Relaxed structures from a DFT study of these cases:
- tris(cyclopentadienyl)lanthanum adsorbed on amorphous SiO2 with 4.1 OH per nm²
- the reaction O-H* + LaCp3 → O-La(C5H5)2* + CpH (LaCp3 = tris(cyclopentadienyl)lanthanum) on amorphous SiO2 with 4.1 OH per nm²

They can include metastable forms and reference structures, such as a clean host or a free molecule. Learned potentials proposed many of the starting structures, and made any amorphous part.

A slab (C15H27LaO60Si29), relaxed in r2SCAN+rVV10 with the first 34 atoms held:
132
Lattice="12.0481 0 0 -0.1842 12.0409 0 0 0 32.5" pbc="T T F"
H 6.495 8.504 6
H 1.397 2.37 6.221
H 5.891 4.253 6.189
H 11.44 11.547 6.236
O 0.269 11.59 6.618
O 0.771 2.226 6.933
O 8.161 3.645 7.092
H 10.634 4.226 7.212
Si 6.606 3.958 7.436
Si 6.571 8.685 7.449
Si 0.771 0.764 7.654
O 7.192 10.182 7.744
H 2.94 4.14 7.884
Si 9.444 3.98 8.027
O 5.941 2.668 8.148
O 7.549 7.546 8.092
O 5.076 8.57 8.086
O 2.237 0.405 8.21
O 6.488 5.182 8.481
O 9.145 0.083 8.704
O 11.695 0.874 8.784
O 9.067 5.368 8.81
O 3.884 10.753 8.875
O 9.703 2.679 8.951
Si 7.654 6.183 8.968
Si 7.948 10.878 9
Si 3.326 0.06 9.346
Si 10.2 1.178 9.301
Si 4.285 9.267 9.312
O 8.806 9.659 9.647
O 2.968 8.441 9.835
O 6.863 11.426 10.101
O 5.329 9.28 10.562
O 2.308 11.819 10.685
Si 3.014 4.293 9.325
O 3.012 5.89 9.447
O 4.47 1.163 9.658
Si 5.359 2.515 9.663
O 4.382 3.748 9.989
O 1.803 3.582 10.134
O 7.326 6.421 10.535
Si 2.847 7.016 10.561
O 6.528 2.611 10.793
O 10.343 1.103 10.905
Si 9.192 9.482 11.222
O 1.396 6.788 11.251
O 11.728 3.29 11.53
O 4.134 7.016 11.564
O 10.659 10.034 11.551
Si 1.299 3.314 11.653
O 9.004 7.966 11.719
Si 7.096 11.491 11.704
O 9.028 3.189 11.75
Si 10.447 2.387 11.902
Si 4.963 8.386 11.904
Si 7.603 2.441 11.993
Si 7.666 7.076 11.965
Si 2.004 0.279 12.143
O 7.943 0.863 12.075
O 8.158 10.356 12.105
O 1.939 1.912 12.195
O 0.331 11.787 12.421
O 6.406 7.973 12.494
O 1.714 4.584 12.604
Si 1.182 6.125 12.723
O 5.843 11.301 12.706
O 3.966 9.236 12.843
Si 11.371 10.625 12.881
O 7.976 6.022 13.146
O 11.73 6.111 13.346
O 2.777 11.615 13.253
O 10.699 1.893 13.406
O 7.097 2.805 13.49
O 0.123 9.351 13.481
O 1.947 7.218 13.667
Si 3.364 10.259 13.941
O 10.3 11.329 13.909
H 3.767 2.685 14.263
Si 1.139 8.457 14.385
Si 5.944 11.262 14.354
Si 10.284 0.811 14.53
H 8.03 10.439 14.5
Si 8.29 6.363 14.715
Si 7.302 1.903 14.842
O 9.751 7.069 14.803
O 6.197 0.734 14.886
O 8.736 1.132 14.918
Si 11.255 6.51 14.871
O 2.267 9.502 14.871
O 7.146 10.291 14.858
O 4.572 10.656 14.924
C 3.164 2.829 15.15
H 7.074 8.231 15.168
H 3.172 5.041 15.392
O 7.157 7.289 15.37
O 0.191 7.681 15.454
O 8.381 4.963 15.558
H 2.628 0.746 15.729
C 2.835 4.071 15.732
H 0.01 1.369 15.834
O 11.21 5.198 15.828
O 11.167 0.992 15.858
C 2.542 1.808 15.904
H 9.276 4.787 15.894
H -0.031 4.694 16.022
O 6.928 2.837 16.119
H 7.348 3.728 16.078
C 2.01 3.822 16.855
H 5.977 5.962 16.87
C 1.834 2.42 16.965
H 4.013 11.456 17.217
H 6.768 0.087 17.583
H 1.64 4.56 17.554
H 1.277 1.911 17.74
La 4.646 2.838 17.668
C 5.652 5.494 17.788
H 3.528 6.113 17.916
C 4.587 0.01 18.028
C 5.94 0.363 18.221
C 4.366 5.586 18.347
H 7.514 4.527 18.56
C 6.463 4.752 18.685
C 3.845 0.543 19.104
H 2.783 0.421 19.265
C 6.035 1.115 19.411
C 4.364 4.882 19.572
H 6.942 1.524 19.831
C 5.672 4.389 19.79
C 4.738 1.226 19.958
H 3.529 4.787 20.253
H 6.002 3.829 20.651
H 4.476 1.728 20.879

A slab (C15H27LaO60Si29), relaxed in r2SCAN+rVV10 with the first 34 atoms held:
132
Lattice="12.0481 0 0 -0.1842 12.0409 0 0 0 32.5" pbc="T T F"
H 6.495 8.504 6
H 1.397 2.37 6.221
H 5.891 4.253 6.189
H 11.44 11.547 6.236
O 0.269 11.59 6.618
O 0.771 2.226 6.933
O 8.161 3.645 7.092
H 10.634 4.226 7.212
Si 6.606 3.958 7.436
Si 6.571 8.685 7.449
Si 0.771 0.764 7.654
O 7.192 10.182 7.744
H 2.94 4.14 7.884
Si 9.444 3.98 8.027
O 5.941 2.668 8.148
O 7.549 7.546 8.092
O 5.076 8.57 8.086
O 2.237 0.405 8.21
O 6.488 5.182 8.481
O 9.145 0.083 8.704
O 11.695 0.874 8.784
O 9.067 5.368 8.81
O 3.884 10.753 8.875
O 9.703 2.679 8.951
Si 7.654 6.183 8.968
Si 7.948 10.878 9
Si 3.326 0.06 9.346
Si 10.2 1.178 9.301
Si 4.285 9.267 9.312
O 8.806 9.659 9.647
O 2.968 8.441 9.835
O 6.863 11.426 10.101
O 5.329 9.28 10.562
O 2.308 11.819 10.685
Si 3.015 4.294 9.325
O 3.013 5.89 9.448
O 4.469 1.164 9.658
Si 5.359 2.515 9.663
O 4.384 3.749 9.989
O 1.807 3.58 10.135
O 7.327 6.421 10.535
Si 2.848 7.016 10.562
O 6.528 2.611 10.794
O 10.341 1.101 10.905
Si 9.192 9.482 11.223
O 1.396 6.789 11.25
O 11.73 3.286 11.525
O 4.134 7.017 11.566
O 10.659 10.034 11.55
O 9.029 3.19 11.743
Si 1.3 3.313 11.654
O 9.005 7.966 11.719
Si 7.094 11.491 11.704
Si 10.447 2.387 11.898
Si 4.965 8.386 11.906
Si 7.604 2.443 11.992
Si 7.668 7.075 11.966
Si 2.001 0.279 12.141
O 7.939 0.864 12.078
O 8.158 10.357 12.105
O 1.943 1.913 12.2
O 0.326 11.795 12.416
O 6.408 7.972 12.495
O 1.707 4.585 12.604
Si 1.179 6.128 12.722
O 5.839 11.299 12.703
O 3.974 9.234 12.853
Si 11.37 10.629 12.878
O 7.978 6.021 13.145
O 2.768 11.604 13.25
O 11.726 6.118 13.344
O 10.697 1.897 13.405
O 7.106 2.814 13.49
O 0.127 9.36 13.481
O 1.943 7.222 13.666
Si 3.364 10.257 13.947
O 10.297 11.331 13.906
H 3.952 3.35 14.252
Si 1.138 8.461 14.385
Si 5.939 11.268 14.351
Si 10.284 0.812 14.526
H 8.019 10.432 14.492
Si 8.292 6.352 14.715
Si 7.307 1.907 14.84
O 9.748 7.068 14.806
O 6.198 0.743 14.87
O 8.74 1.134 14.921
Si 11.255 6.515 14.87
O 2.27 9.498 14.877
O 7.137 10.295 14.86
O 4.565 10.673 14.93
C 3.311 3.257 15.119
H 7.061 8.203 15.181
H 3.011 1.058 15.279
O 7.151 7.261 15.382
O 8.401 4.946 15.546
O 0.187 7.688 15.453
C 2.795 2.051 15.646
O 11.187 0.987 15.844
H -0.001 1.425 15.81
O 11.221 5.202 15.827
H 3.044 5.371 15.752
C 2.811 4.325 15.891
H 9.3 4.776 15.877
H -0.01 4.715 16.026
O 6.94 2.84 16.122
H 7.374 3.725 16.077
C 1.978 2.371 16.752
C 1.991 3.781 16.91
H 5.683 6.162 16.909
H 3.645 11.617 17.311
H 1.486 1.666 17.409
H 6.297 11.994 17.447
La 4.678 2.927 17.68
H 1.511 4.333 17.708
C 5.527 5.63 17.836
C 4.354 0.123 18.08
C 5.747 0.325 18.148
H 7.55 4.794 18.273
H 3.402 6.061 18.318
C 6.514 4.912 18.558
C 4.334 5.584 18.582
C 3.773 0.744 19.209
C 6.031 1.068 19.315
H 2.723 0.743 19.466
H 7.012 1.373 19.65
C 5.926 4.419 19.737
C 4.569 4.818 19.747
C 4.81 1.32 19.976
H 6.422 3.839 20.501
H 3.853 4.615 20.531
H 4.688 1.852 20.907

A slab (C15H27LaO60Si29), relaxed in r2SCAN+rVV10 with the first 34 atoms held:
132
Lattice="12.0481 0 0 -0.1842 12.0409 0 0 0 32.5" pbc="T T F"
H 6.495 8.504 6
H 1.397 2.37 6.221
H 5.891 4.253 6.189
H 11.44 11.547 6.236
O 0.269 11.59 6.618
O 0.771 2.226 6.933
O 8.161 3.645 7.092
H 10.634 4.226 7.212
Si 6.606 3.958 7.436
Si 6.571 8.685 7.449
Si 0.771 0.764 7.654
O 7.192 10.182 7.744
H 2.94 4.14 7.884
Si 9.444 3.98 8.027
O 5.941 2.668 8.148
O 7.549 7.546 8.092
O 5.076 8.57 8.086
O 2.237 0.405 8.21
O 6.488 5.182 8.481
O 9.145 0.083 8.704
O 11.695 0.874 8.784
O 9.067 5.368 8.81
O 3.884 10.753 8.875
O 9.703 2.679 8.951
Si 7.654 6.183 8.968
Si 7.948 10.878 9
Si 3.326 0.06 9.346
Si 10.2 1.178 9.301
Si 4.285 9.267 9.312
O 8.806 9.659 9.647
O 2.968 8.441 9.835
O 6.863 11.426 10.101
O 5.329 9.28 10.562
O 2.308 11.819 10.685
Si 3.015 4.291 9.325
O 3.021 5.888 9.446
O 4.47 1.162 9.657
Si 5.36 2.512 9.661
O 4.38 3.742 9.992
O 1.799 3.583 10.131
O 7.321 6.422 10.535
Si 2.853 7.015 10.556
O 6.534 2.611 10.783
O 10.34 1.1 10.906
O 1.397 6.788 11.238
Si 9.194 9.481 11.222
O 11.725 3.286 11.534
O 10.66 10.032 11.55
Si 1.295 3.31 11.649
O 4.136 7.018 11.565
O 9.013 7.958 11.711
Si 7.092 11.474 11.716
O 9.027 3.18 11.759
Si 10.446 2.376 11.91
Si 4.964 8.39 11.906
Si 7.599 2.432 11.988
Si 7.667 7.088 11.959
Si 1.996 0.278 12.137
O 7.928 0.855 12.082
O 8.151 10.338 12.096
O 1.941 1.913 12.196
O 0.327 11.786 12.401
O 6.408 7.979 12.497
O 1.714 4.584 12.598
Si 1.183 6.125 12.706
O 5.846 11.274 12.731
O 3.97 9.23 12.856
Si 11.367 10.63 12.879
O 7.97 6.032 13.144
O 2.763 11.604 13.243
O 11.728 6.111 13.328
O 10.703 1.887 13.413
O 7.073 2.814 13.474
O 0.124 9.35 13.475
O 1.944 7.212 13.661
Si 3.356 10.261 13.942
O 10.33 11.342 13.917
H 3.712 3.103 14.21
Si 1.137 8.457 14.374
Si 5.937 11.266 14.386
Si 10.264 0.805 14.538
Si 8.329 6.297 14.702
Si 7.286 1.912 14.827
O 9.762 7.044 14.815
O 6.181 0.749 14.889
O 8.73 1.184 14.919
Si 11.272 6.498 14.857
O 2.264 9.494 14.873
H 7.199 9.474 14.903
O 4.537 10.687 14.938
O 7.19 10.438 14.958
C 3.126 3.002 15.113
O 7.171 7.242 15.327
O 0.198 7.669 15.448
H 3.109 0.803 15.451
O 8.485 4.881 15.509
H 2.632 5.112 15.611
C 2.786 1.787 15.752
C 2.532 4.058 15.835
H 9.404 4.691 15.776
O 11.239 5.171 15.801
O 11.117 1.02 15.887
H 0.007 1.247 15.859
H -0.025 4.611 15.91
O 6.901 2.868 16.095
H 7.391 3.72 16.054
H 5.038 6.177 16.303
H 6.954 7.171 16.264
C 1.983 2.091 16.873
C 1.834 3.499 16.934
C 5.1 5.822 17.323
H 6.617 0.179 17.585
H 1.587 1.379 17.583
La 4.633 3.025 17.587
H 7.261 5.282 17.596
H 1.306 4.045 17.705
H 3.817 11.666 17.704
C 6.258 5.343 17.993
H 3.006 6.048 18.027
C 4.022 5.739 18.225
C 5.914 0.588 18.296
C 4.537 0.296 18.361
C 6.222 1.494 19.336
C 5.883 4.956 19.293
C 3.989 1.024 19.443
C 4.497 5.186 19.433
H 7.2 1.899 19.553
H 2.961 0.995 19.774
H 6.541 4.55 20.047
C 5.034 1.755 20.051
H 3.912 5.011 20.325
H 4.939 2.395 20.916

A slab (C15H27LaO60Si29), relaxed in r2SCAN+rVV10 with the first 34 atoms held:
132
Lattice="12.0481 0 0 -0.1842 12.0409 0 0 0 32.5" pbc="T T F"
H 6.495 8.504 6
H 1.397 2.37 6.221
H 5.891 4.253 6.189
H 11.44 11.547 6.236
O 0.269 11.59 6.618
O 0.771 2.226 6.933
O 8.161 3.645 7.092
H 10.634 4.226 7.212
Si 6.606 3.958 7.436
Si 6.571 8.685 7.449
Si 0.771 0.764 7.654
O 7.192 10.182 7.744
H 2.94 4.14 7.884
Si 9.444 3.98 8.027
O 5.941 2.668 8.148
O 7.549 7.546 8.092
O 5.076 8.57 8.086
O 2.237 0.405 8.21
O 6.488 5.182 8.481
O 9.145 0.083 8.704
O 11.695 0.874 8.784
O 9.067 5.368 8.81
O 3.884 10.753 8.875
O 9.703 2.679 8.951
Si 7.654 6.183 8.968
Si 7.948 10.878 9
Si 3.326 0.06 9.346
Si 10.2 1.178 9.301
Si 4.285 9.267 9.312
O 8.806 9.659 9.647
O 2.968 8.441 9.835
O 6.863 11.426 10.101
O 5.329 9.28 10.562
O 2.308 11.819 10.685
Si 3.014 4.294 9.324
O 3.016 5.89 9.449
O 4.47 1.162 9.657
Si 5.359 2.514 9.665
O 4.382 3.746 9.989
O 1.8 3.585 10.129
O 7.319 6.427 10.531
Si 2.848 7.017 10.561
O 6.521 2.605 10.804
O 10.338 1.104 10.905
O 1.395 6.794 11.248
Si 9.191 9.479 11.221
O 11.717 3.295 11.515
O 10.657 10.034 11.546
Si 1.288 3.317 11.646
O 4.133 7.018 11.568
O 9.002 7.964 11.719
Si 7.096 11.488 11.704
O 9.018 3.188 11.759
Si 10.44 2.39 11.897
Si 4.962 8.388 11.906
Si 7.596 2.432 12.005
Si 7.663 7.075 11.963
Si 2 0.283 12.14
O 7.948 0.856 12.077
O 8.155 10.35 12.105
O 1.927 1.915 12.188
O 0.328 11.789 12.414
O 6.403 7.969 12.502
O 1.693 4.587 12.599
Si 1.174 6.131 12.718
O 5.846 11.301 12.712
O 3.962 9.243 12.838
Si 11.371 10.626 12.874
O 7.977 6.004 13.124
O 11.716 6.132 13.33
O 2.772 11.625 13.258
O 10.705 1.898 13.4
O 7.089 2.779 13.506
O 0.125 9.353 13.47
O 1.941 7.217 13.669
Si 3.36 10.265 13.939
O 10.3 11.329 13.904
H 3.932 2.333 14.272
Si 1.135 8.461 14.38
Si 5.956 11.237 14.359
Si 10.302 0.812 14.523
H 8.015 10.354 14.457
Si 8.301 6.285 14.7
O 9.733 7.05 14.808
O 7.141 10.241 14.849
O 6.234 0.697 14.918
O 8.765 1.142 14.937
Si 7.316 1.884 14.864
H 3.772 4.941 14.881
Si 11.25 6.518 14.86
O 2.264 9.505 14.867
O 4.571 10.65 14.921
C 3.32 2.766 15.051
H 7.009 8.063 15.236
C 3.233 4.14 15.369
O 7.134 7.122 15.415
O 0.175 7.694 15.446
O 8.469 4.853 15.473
O 11.238 0.986 15.821
H 0.02 1.476 15.752
H 9.374 4.702 15.798
O 11.239 5.193 15.804
H 2.336 0.983 15.946
C 2.454 2.058 15.91
H 0.018 4.705 15.956
O 6.941 2.819 16.143
H 7.397 3.691 16.1
C 2.31 4.286 16.427
C 1.836 2.994 16.777
H 2.069 5.211 16.934
H 4.111 11.654 17.005
H 4.48 6.428 17.216
H 6.99 5.567 17.423
H 1.149 2.763 17.582
La 4.627 2.982 17.645
C 4.515 0.168 17.904
H 6.741 0.266 17.893
C 4.867 5.801 18.006
C 6.19 5.331 18.107
C 5.804 0.51 18.374
H 2.5 0.534 18.771
C 3.573 0.654 18.833
C 4.151 5.324 19.128
C 6.299 4.565 19.29
H 3.115 5.531 19.36
C 5.657 1.208 19.59
H 7.195 4.085 19.657
C 4.275 1.301 19.873
C 5.041 4.572 19.926
H 6.457 1.595 20.202
H 3.835 1.757 20.747
H 4.803 4.096 20.866

A slab (C15H27LaO60Si29), relaxed in r2SCAN+rVV10 with the first 34 atoms held:
132
Lattice="12.0481 0 0 -0.1842 12.0409 0 0 0 32.5" pbc="T T F"
H 6.495 8.504 6
H 1.397 2.37 6.221
H 5.891 4.253 6.189
H 11.44 11.547 6.236
O 0.269 11.59 6.618
O 0.771 2.226 6.933
O 8.161 3.645 7.092
H 10.634 4.226 7.212
Si 6.606 3.958 7.436
Si 6.571 8.685 7.449
Si 0.771 0.764 7.654
O 7.192 10.182 7.744
H 2.94 4.14 7.884
Si 9.444 3.98 8.027
O 5.941 2.668 8.148
O 7.549 7.546 8.092
O 5.076 8.57 8.086
O 2.237 0.405 8.21
O 6.488 5.182 8.481
O 9.145 0.083 8.704
O 11.695 0.874 8.784
O 9.067 5.368 8.81
O 3.884 10.753 8.875
O 9.703 2.679 8.951
Si 7.654 6.183 8.968
Si 7.948 10.878 9
Si 3.326 0.06 9.346
Si 10.2 1.178 9.301
Si 4.285 9.267 9.312
O 8.806 9.659 9.647
O 2.968 8.441 9.835
O 6.863 11.426 10.101
O 5.329 9.28 10.562
O 2.308 11.819 10.685
Si 3.014 4.297 9.328
O 3.034 5.894 9.451
O 4.475 1.161 9.662
Si 5.367 2.514 9.671
O 4.375 3.738 9.992
O 1.792 3.615 10.151
O 7.326 6.422 10.538
Si 2.857 7.018 10.564
O 6.532 2.642 10.808
O 10.361 1.098 10.903
Si 9.201 9.475 11.212
O 1.406 6.772 11.253
O 10.693 10 11.464
O 11.735 3.272 11.585
O 4.129 7.031 11.584
Si 1.302 3.315 11.668
O 9.005 7.963 11.717
Si 7.113 11.49 11.706
O 9.053 3.178 11.799
Si 10.457 2.348 11.938
Si 4.963 8.404 11.913
O 7.968 0.868 12.005
Si 7.612 2.437 12.007
Si 7.659 7.086 11.97
Si 2.02 0.291 12.139
O 8.188 10.365 12.101
O 1.97 1.925 12.202
O 0.343 11.798 12.369
O 6.408 7.997 12.493
O 1.711 4.575 12.646
Si 1.177 6.119 12.722
O 5.88 11.33 12.743
O 3.968 9.264 12.845
Si 11.436 10.576 12.776
O 7.943 6.054 13.174
O 11.717 6.13 13.33
O 0.254 9.314 13.304
O 2.781 11.638 13.261
O 10.728 1.797 13.426
O 7.12 2.742 13.52
O 1.955 7.184 13.687
Si 3.381 10.293 13.949
O 10.378 11.191 13.85
H 3.999 6.161 14.289
Si 1.183 8.48 14.331
Si 5.957 11.281 14.398
Si 10.286 0.646 14.48
H 3.294 2.677 14.459
H 8.03 10.467 14.622
O 8.708 0.851 14.732
Si 8.279 6.447 14.73
O 9.747 7.169 14.728
Si 11.242 6.616 14.821
Si 7.399 1.821 14.861
O 2.283 9.518 14.867
O 7.127 10.264 14.892
O 4.576 10.672 14.944
O 6.205 0.738 14.972
H 0.683 2.999 15.012
H 5.366 4.058 15.181
H 7.085 8.332 15.173
C 4.362 6.028 15.297
C 2.822 2.501 15.414
O 7.214 7.406 15.424
O 0.169 7.795 15.401
O 8.447 5.073 15.596
C 1.446 2.66 15.702
C 5.102 4.927 15.762
H 9.366 4.874 15.831
O 11.339 5.312 15.806
O 11.022 0.789 15.894
H 11.955 1.036 15.97
H 7.633 3.669 16.048
O 7.407 2.724 16.175
H 3.737 7.914 16.322
C 4.222 6.949 16.366
C 3.469 2.08 16.593
H 4.523 1.862 16.692
H 11.596 5.456 16.73
C 1.244 2.326 17.067
La 2.657 4.752 17.145
C 5.413 5.151 17.123
C 4.885 6.41 17.486
C 2.497 1.973 17.613
H 0.307 2.365 17.603
H 5.984 4.487 17.759
H 0.141 7.178 17.957
C 0.726 6.458 18.513
H 4.982 6.881 18.453
H 2.677 1.65 18.629
H 11.45 4.65 18.647
C 0.344 5.137 18.867
H 2.531 7.645 19.017
C 1.981 6.72 19.097
C 1.368 4.591 19.668
C 2.379 5.568 19.809
H 1.364 3.608 20.115
H 3.288 5.462 20.385

A slab (C15H27LaO60Si29), relaxed in r2SCAN+rVV10 with the first 34 atoms held:
132
Lattice="12.0481 0 0 -0.1842 12.0409 0 0 0 32.5" pbc="T T F"
H 6.495 8.504 6
H 1.397 2.37 6.221
H 5.891 4.253 6.189
H 11.44 11.547 6.236
O 0.269 11.59 6.618
O 0.771 2.226 6.933
O 8.161 3.645 7.092
H 10.634 4.226 7.212
Si 6.606 3.958 7.436
Si 6.571 8.685 7.449
Si 0.771 0.764 7.654
O 7.192 10.182 7.744
H 2.94 4.14 7.884
Si 9.444 3.98 8.027
O 5.941 2.668 8.148
O 7.549 7.546 8.092
O 5.076 8.57 8.086
O 2.237 0.405 8.21
O 6.488 5.182 8.481
O 9.145 0.083 8.704
O 11.695 0.874 8.784
O 9.067 5.368 8.81
O 3.884 10.753 8.875
O 9.703 2.679 8.951
Si 7.654 6.183 8.968
Si 7.948 10.878 9
Si 3.326 0.06 9.346
Si 10.2 1.178 9.301
Si 4.285 9.267 9.312
O 8.806 9.659 9.647
O 2.968 8.441 9.835
O 6.863 11.426 10.101
O 5.329 9.28 10.562
O 2.308 11.819 10.685
Si 3.018 4.296 9.326
O 3.031 5.892 9.441
O 4.472 1.162 9.658
Si 5.36 2.513 9.664
O 4.386 3.746 9.99
O 1.808 3.591 10.141
O 7.321 6.422 10.534
Si 2.853 7.014 10.558
O 6.531 2.609 10.796
O 10.34 1.099 10.906
O 1.4 6.778 11.237
Si 9.19 9.477 11.22
O 11.729 3.285 11.526
O 10.662 10.021 11.534
O 4.134 7.022 11.568
Si 1.3 3.318 11.66
O 8.996 7.964 11.723
Si 7.096 11.492 11.702
O 9.032 3.187 11.755
Si 10.45 2.383 11.901
Si 4.957 8.393 11.909
Si 7.605 2.44 11.995
Si 7.655 7.077 11.966
Si 2 0.281 12.141
O 7.945 0.862 12.077
O 8.161 10.358 12.105
O 1.935 1.912 12.198
O 0.324 11.789 12.4
O 6.401 7.98 12.5
O 1.694 4.586 12.613
Si 1.184 6.131 12.716
O 5.841 11.303 12.701
O 3.964 9.251 12.845
Si 11.381 10.614 12.857
O 7.959 6.02 13.147
O 11.719 6.141 13.316
O 2.763 11.623 13.266
O 10.706 1.882 13.405
O 7.109 2.802 13.497
O 0.139 9.354 13.463
O 1.945 7.234 13.647
O 10.301 11.3 13.893
Si 3.359 10.268 13.952
H 3.788 2.277 14.305
H 5.121 4.61 14.31
Si 5.944 11.257 14.348
Si 1.145 8.459 14.377
H 7.997 10.362 14.39
Si 10.285 0.781 14.498
Si 8.279 6.358 14.715
Si 7.319 1.892 14.843
Si 11.24 6.533 14.837
O 9.732 7.088 14.791
O 7.146 10.275 14.838
O 6.217 0.725 14.886
O 8.75 1.111 14.907
C 3.533 3.153 14.886
C 4.238 4.383 14.893
O 2.267 9.502 14.878
O 4.572 10.664 14.928
H 7.028 8.196 15.16
O 7.136 7.262 15.387
O 0.175 7.695 15.436
O 8.408 4.96 15.556
C 2.427 3.277 15.748
O 11.275 1.011 15.756
H -0.037 4.677 15.843
H 9.322 4.787 15.846
O 11.201 5.202 15.776
C 3.575 5.262 15.766
H 1.701 2.504 15.962
H 3.879 6.272 15.998
O 7.014 2.821 16.139
H 7.447 3.708 16.074
C 2.462 4.579 16.314
H 3.213 0.316 16.455
H 11.238 0.423 16.512
H 1.79 4.977 17.066
H 6.24 6.304 17.331
C 3.59 0.615 17.421
H 5.509 11.93 17.383
La 4.693 3.235 17.513
C 4.899 0.404 17.902
C 5.977 5.672 18.166
C 2.866 1.296 18.426
H 1.829 1.597 18.372
H 7.811 4.439 18.463
H 3.925 6.357 18.685
C 6.801 4.688 18.761
C 4.76 5.697 18.878
C 4.986 0.951 19.201
C 3.729 1.499 19.527
H 5.858 0.933 19.838
C 6.094 4.107 19.833
C 4.828 4.728 19.903
H 3.466 1.976 20.46
H 6.459 3.332 20.49
H 4.06 4.523 20.635

A slab (H12O60Si29), relaxed in r2SCAN+rVV10 with the first 34 atoms held:
101
Lattice="12.0481 0 0 -0.1842 12.0409 0 0 0 32.5" pbc="T T F"
H 6.495 8.504 6
H 1.397 2.37 6.221
H 5.891 4.253 6.189
H 11.44 11.547 6.236
O 0.269 11.59 6.618
O 0.771 2.226 6.933
O 8.161 3.645 7.092
H 10.634 4.226 7.212
Si 6.606 3.958 7.436
Si 6.571 8.685 7.449
Si 0.771 0.764 7.654
O 7.192 10.182 7.744
H 2.94 4.14 7.884
Si 9.444 3.98 8.027
O 5.941 2.668 8.148
O 7.549 7.546 8.092
O 5.076 8.57 8.086
O 2.237 0.405 8.21
O 6.488 5.182 8.481
O 9.145 0.083 8.704
O 11.695 0.874 8.784
O 9.067 5.368 8.81
O 3.884 10.753 8.875
O 9.703 2.679 8.951
Si 7.654 6.183 8.968
Si 7.948 10.878 9
Si 3.326 0.06 9.346
Si 10.2 1.178 9.301
Si 4.285 9.267 9.312
O 8.806 9.659 9.647
O 2.968 8.441 9.835
O 6.863 11.426 10.101
O 5.329 9.28 10.562
O 2.308 11.819 10.685
Si 3.016 4.297 9.329
O 3.025 5.894 9.457
O 4.47 1.162 9.656
Si 5.362 2.512 9.664
O 4.381 3.743 9.989
O 1.803 3.609 10.156
O 7.31 6.461 10.517
Si 2.858 7.02 10.568
O 6.535 2.613 10.785
O 10.349 1.1 10.902
Si 9.18 9.481 11.222
O 1.411 6.792 11.269
O 11.725 3.29 11.544
O 10.655 10.027 11.511
O 4.133 7.033 11.583
Si 1.292 3.318 11.668
O 9.004 7.968 11.744
Si 7.088 11.501 11.708
O 9.033 3.176 11.755
Si 10.447 2.373 11.912
Si 4.976 8.397 11.92
Si 7.6 2.439 11.996
Si 7.671 7.068 11.961
Si 2 0.288 12.136
O 7.958 0.864 12.053
O 8.141 10.349 12.107
O 1.949 1.924 12.211
O 0.316 11.812 12.363
O 6.407 7.937 12.528
O 1.689 4.581 12.648
Si 1.17 6.129 12.731
O 5.838 11.343 12.719
Si 11.394 10.622 12.819
O 3.997 9.248 12.878
O 7.993 5.913 13.027
O 11.705 6.155 13.327
O 2.745 11.611 13.256
O 10.742 1.834 13.394
O 0.202 9.363 13.369
O 7.063 2.802 13.477
O 1.93 7.19 13.719
O 10.328 11.269 13.88
Si 3.372 10.285 13.961
H 7.934 10.313 14.335
Si 1.138 8.484 14.357
Si 5.942 11.329 14.379
Si 10.265 0.748 14.482
Si 8.575 5.634 14.506
O 9.27 4.174 14.576
O 8.724 1.058 14.834
O 6.199 0.794 14.921
Si 7.342 1.938 14.855
Si 11.282 6.508 14.88
O 9.691 6.765 14.895
O 2.276 9.498 14.878
O 7.137 10.36 14.873
O 4.556 10.729 14.944
H 10.044 4.097 15.151
O 0.095 7.793 15.405
H 6.687 6.312 15.55
O 7.362 5.631 15.593
O 11.217 0.974 15.773
O 11.532 5.22 15.85
H 7.208 3.809 16.08
H 0.373 4.961 16.099
O 7.189 2.846 16.165
H 10.948 0.603 16.614
